Relaxed surfaces of Nb2GaC (P63/mmc)

Miller indices refer to the conventional cell with roughly a = 3.1 Å, c = 13.6 Å. A slab's termination, or an adsorbate's site, needn't be the most stable one. Unless it was free, the lattice is the bulk crystal's, which may come from another functional.

A (11-26) slab (16 C, 16 Ga and 32 Nb atoms), relaxed in r2SCAN with the first 24 atoms held:
64
Lattice="5.4364 0 0 0 16.5016 0 0 0 24.4977" pbc="T T F"
Nb 4.53 1.876 10.56
Ga 4.53 7.451 10.612
Nb 3.624 10.127 10.56
Ga 3.624 15.702 10.612
Nb 3.624 4.775 10.664
Nb 4.53 13.026 10.664
C 2.718 2.878 11.256
C 0 11.129 11.256
Nb 1.812 0.98 11.849
Nb 0.906 9.231 11.849
Ga 1.812 6.555 11.901
Ga 0.906 14.806 11.901
Nb 0.906 3.88 11.953
Nb 1.812 12.131 11.953
C 0 1.982 12.545
C 2.718 10.233 12.545
Nb 4.53 0.085 13.138
Nb 3.624 8.336 13.138
Nb 3.624 2.984 13.241
Ga 4.53 5.66 13.19
Nb 4.53 11.235 13.241
Ga 3.624 13.911 13.19
C 2.718 1.087 13.834
C 0 9.338 13.834
C 5.213 5.462 7.475
C 2.942 13.713 7.475
Nb 4.448 3.703 8.04
Nb 3.707 11.954 8.04
Ga 3.438 0.84 8.165
Nb 3.675 6.526 8.208
Ga 4.716 9.091 8.165
Nb 4.479 14.777 8.208
C 2.711 4.656 8.574
C 0.008 12.906 8.574
Ga 0.949 0.154 9.149
Ga 1.769 8.405 9.149
Nb 0.918 5.668 9.225
Nb 1.8 13.919 9.225
Nb 1.834 2.808 9.321
Nb 0.884 11.059 9.321
C 5.43 3.789 9.944
C 2.725 12.039 9.944
Nb 0.926 7.424 14.435
Nb 1.792 15.675 14.435
Nb 0.888 2.082 14.517
Ga 1.822 4.747 14.457
Nb 1.83 10.332 14.517
Ga 0.896 12.998 14.457
C 5.41 0.182 15.105
C 2.745 8.433 15.105
Nb 3.683 6.553 15.729
Nb 4.472 14.804 15.729
Nb 3.594 1.17 15.768
Nb 4.56 9.421 15.768
Ga 4.652 3.844 15.945
Ga 3.502 12.095 15.945
C 5.382 7.605 16.561
C 2.773 15.856 16.561
Nb 1.018 5.808 16.788
Nb 1.7 14.059 16.788
Nb 1.03 0.451 16.949
Ga 2.148 3.281 16.942
Nb 1.689 8.701 16.949
Ga 0.57 11.532 16.942
